Relaxed surfaces of GdNiBC (P4/nmm)

Miller indices refer to the conventional cell with roughly a = 3.6 Å, c = 7.6 Å. A slab's termination, or an adsorbate's site, needn't be the most stable one. Unless it was free, the lattice is the bulk crystal's, which may come from another functional.

A (001) slab (2 B, 2 C, 2 Gd and 2 Ni atoms, net moment 14 μB), relaxed in RPBE:
8
Lattice="3.6555 0 0 0 3.6555 0 0 0 20.6224" pbc="T T F"
C 2.742 2.742 7.709
Gd 0.914 0.914 7.786
B 2.742 2.742 9.208
Ni 2.742 0.914 10.311
Ni 0.914 2.742 10.311
B 0.914 0.914 11.414
Gd 2.742 2.742 12.837
C 0.914 0.914 12.914

A (001) slab with N added as an adsorbate (4 B, 4 C, 4 Gd, 1 N and 4 Ni atoms, net moment 27.6 μB), relaxed in RPBE with the first 10 atoms held:
17
Lattice="3.6555 3.6555 0 -3.6555 3.6555 0 0 0 20.6224" pbc="T T F"
Gd 0.914 0.914 6.536
C -0.914 2.742 6.459
C 2.742 2.742 6.459
Gd 0.914 4.569 6.536
B -0.914 2.742 7.958
B 2.742 2.742 7.958
Ni -0.914 0.914 9.061
Ni -2.742 2.742 9.061
Ni 0.914 2.742 9.061
Ni -0.914 4.569 9.061
B 0.904 0.914 10.13
B 0.914 4.57 10.126
Gd -0.837 2.693 11.615
C -2.558 4.569 11.615
C 1.011 4.571 11.611
Gd -0.839 6.447 11.616
N 1.565 4.573 12.785

A (001) slab with N added as an adsorbate (4 B, 4 C, 4 Gd, 1 N and 4 Ni atoms, net moment 27.6 μB), relaxed in RPBE with the first 10 atoms held:
17
Lattice="3.6555 3.6555 0 -3.6555 3.6555 0 0 0 20.6224" pbc="T T F"
Gd 0.914 0.914 6.536
C -0.914 2.742 6.459
C 2.742 2.742 6.459
Gd 0.914 4.569 6.536
B -0.914 2.742 7.958
B 2.742 2.742 7.958
Ni -0.914 0.914 9.061
Ni -2.742 2.742 9.061
Ni 0.914 2.742 9.061
Ni -0.914 4.569 9.061
B 0.916 0.916 10.091
B 0.905 4.56 10.155
C 0.961 0.961 11.564
Gd 2.768 2.768 11.579
C 1.028 4.683 11.648
Gd -0.825 2.831 11.723
N 1.231 1.231 12.796
